Relaxed crystal structures

KTe2 (I4/mmm), relaxed in r2SCAN+rVV10:
{"group": "I4/mmm", "cell": {"a": 4.489, "c": 11.119}, "sites": [["K", "2a", 0, 0, 0], ["Te", "4d", 0, 0.5, 0.25]]}

RbTe2 (I4/mmm), relaxed in r2SCAN+rVV10:
{"group": "I4/mmm", "cell": {"a": 4.498, "c": 11.802}, "sites": [["Rb", "2a", 0, 0, 0], ["Te", "4d", 0, 0.5, 0.25]]}

NaTe2 (I4/mmm), relaxed in r2SCAN+rVV10:
{"group": "I4/mmm", "cell": {"a": 4.463, "c": 9.662}, "sites": [["Na", "2a", 0, 0, 0], ["Te", "4d", 0, 0.5, 0.25]]}

KTe2 (C2/c), relaxed in r2SCAN+rVV10:
{"group": "C2/c", "cell": {"a": 17.699, "b": 4.487, "c": 11.975, "beta": 106.25}, "sites": [["K", "4c", 0.25, 0.25, 0], ["K", "4e", 0, 0.6989, 0.25], ["Te", "8f", 0.0626, 0.2027, 0.062], ["Te", "8f", 0.1869, 0.2347, 0.688]]}

KTe2 (C2/c), relaxed in r2SCAN:
{"group": "C2/c", "cell": {"a": 17.79, "b": 4.544, "c": 12.085, "beta": 106.72}, "sites": [["K", "4c", 0.25, 0.25, 0], ["K", "4e", 0, 0.6951, 0.25], ["Te", "8f", 0.0624, 0.1982, 0.0626], ["Te", "8f", 0.1869, 0.2318, 0.6874]]}

KTe2 (Immm), relaxed in r2SCAN+rVV10:
{"group": "Immm", "cell": {"a": 4.329, "b": 4.644, "c": 11.121}, "sites": [["K", "2a", 0, 0, 0], ["Te", "4j", 0.5, 0, 0.2534]]}

KTe2 (Imm2), relaxed in r2SCAN+rVV10:
{"group": "Imm2", "cell": {"a": 13.116, "b": 11.048, "c": 4.705}, "sites": [["K", "2a", 0, 0, 0.051], ["K", "4c", 0.333, 0, 0.967], ["Te", "4d", 0, 0.2459, 0.5439], ["Te", "8e", 0.1655, 0.2537, 0.9713]]}

KTe2 (Pmma), relaxed in r2SCAN+rVV10:
{"group": "Pmma", "cell": {"a": 18.376, "b": 11.074, "c": 4.47}, "sites": [["K", "2e", 0.25, 0, 0.0435], ["K", "2a", 0, 0, 0], ["K", "4j", 0.1238, 0.5, 0.4609], ["Te", "4k", 0.25, 0.2515, 0.5392], ["Te", "8l", 0.1258, 0.2489, 0.9643], ["Te", "4h", 0, 0.2508, 0.5]]}
